Relaxed point defects in Lu3GdO6 (Ibca)

Each is one defect in a periodic cell, named by the atoms that it adds and removes. Nearby atoms may have rearranged, and its site needn't be the most stable one. Unless it was free, the lattice is the bulk crystal's, which may come from another functional.

One Gd vacancy (Gd7Lu24O48, net moment 48 μB), relaxed in r2SCAN:
79
Lattice="10.4529 0 0 0 0 -10.473 10.4529 10.4861 -10.473" pbc="T T T"
O 11.572 9.206 -19.097
Lu 15.39 10.345 -18.291
Lu 20.552 10.446 -18.304
O 16.926 9.307 -17.34
O 11.562 6.819 -16.96
O 9.309 8.852 -16.952
O 6.788 6.509 -16.893
O 14.136 9.165 -16.837
Lu 15.672 7.818 -16.049
Gd 13.066 5.602 -15.709
Gd 18.293 10.128 -15.709
Lu 10.46 7.818 -15.37
O 11.996 9.165 -14.582
O 8.891 6.509 -14.526
O 14.57 6.819 -14.459
O 16.823 8.852 -14.467
O 6.47 4.055 -14.085
O 11.69 6.367 -14.057
O 19.659 9.307 -14.079
Lu 10.13 5.245 -13.074
Lu 15.362 5.294 -13.101
Lu 7.841 7.843 -13.072
Lu 10.742 10.345 -13.128
Lu 16.033 10.446 -13.114
Lu 13.04 7.918 -13
O 14.56 9.206 -12.322
O 11.693 3.944 -12.091
O 6.46 6.424 -12.12
O 6.393 1.622 -11.773
O 4.17 3.681 -11.778
O 11.455 8.872 -11.811
O 9.349 6.827 -11.731
O 17.285 9.213 -11.653
O 8.874 3.944 -11.612
O 14.092 6.511 -11.625
O 2.181 1.568 -10.984
Lu 15.593 7.958 -10.852
Lu 10.368 2.685 -10.743
Gd 7.84 0.329 -10.473
Gd 13.066 4.882 -10.473
Gd 7.84 5.633 -10.473
Lu 5.311 2.685 -10.203
Lu 10.539 7.958 -10.093
O 3.046 1.568 -9.962
O 6.805 3.944 -9.334
O 12.041 6.511 -9.321
O 19.3 9.213 -9.293
O 9.286 1.622 -9.173
O 11.51 3.681 -9.168
O 16.783 6.827 -9.215
O 14.678 8.872 -9.134
O 6.311 1.176 -8.902
O 3.986 3.944 -8.855
O 9.219 6.424 -8.825
Lu 5.549 5.245 -7.872
Lu 7.838 7.843 -7.874
Lu 13.092 7.918 -7.946
Lu 7.815 2.616 -7.831
Lu 12.948 2.654 -7.792
Lu 10.77 5.294 -7.845
O 9.209 4.055 -6.861
O 14.442 6.367 -6.888
O 1.2 1.174 -6.811
O 4.076 1.576 -6.636
O 6.324 3.639 -6.52
O 8.858 1.303 -6.375
O 12.006 3.931 -6.382
Lu 10.431 2.607 -5.553
Gd 2.613 0.296 -5.236
Gd 7.84 4.912 -5.236
Lu 5.249 2.607 -4.92
O 6.821 1.303 -4.098
O 14.126 3.931 -4.091
O 9.355 3.639 -3.953
O 11.603 1.576 -3.837
O 4.026 1.174 -3.662
Lu 2.731 2.654 -2.681
Lu 7.864 2.616 -2.642
O 9.369 1.176 -1.571
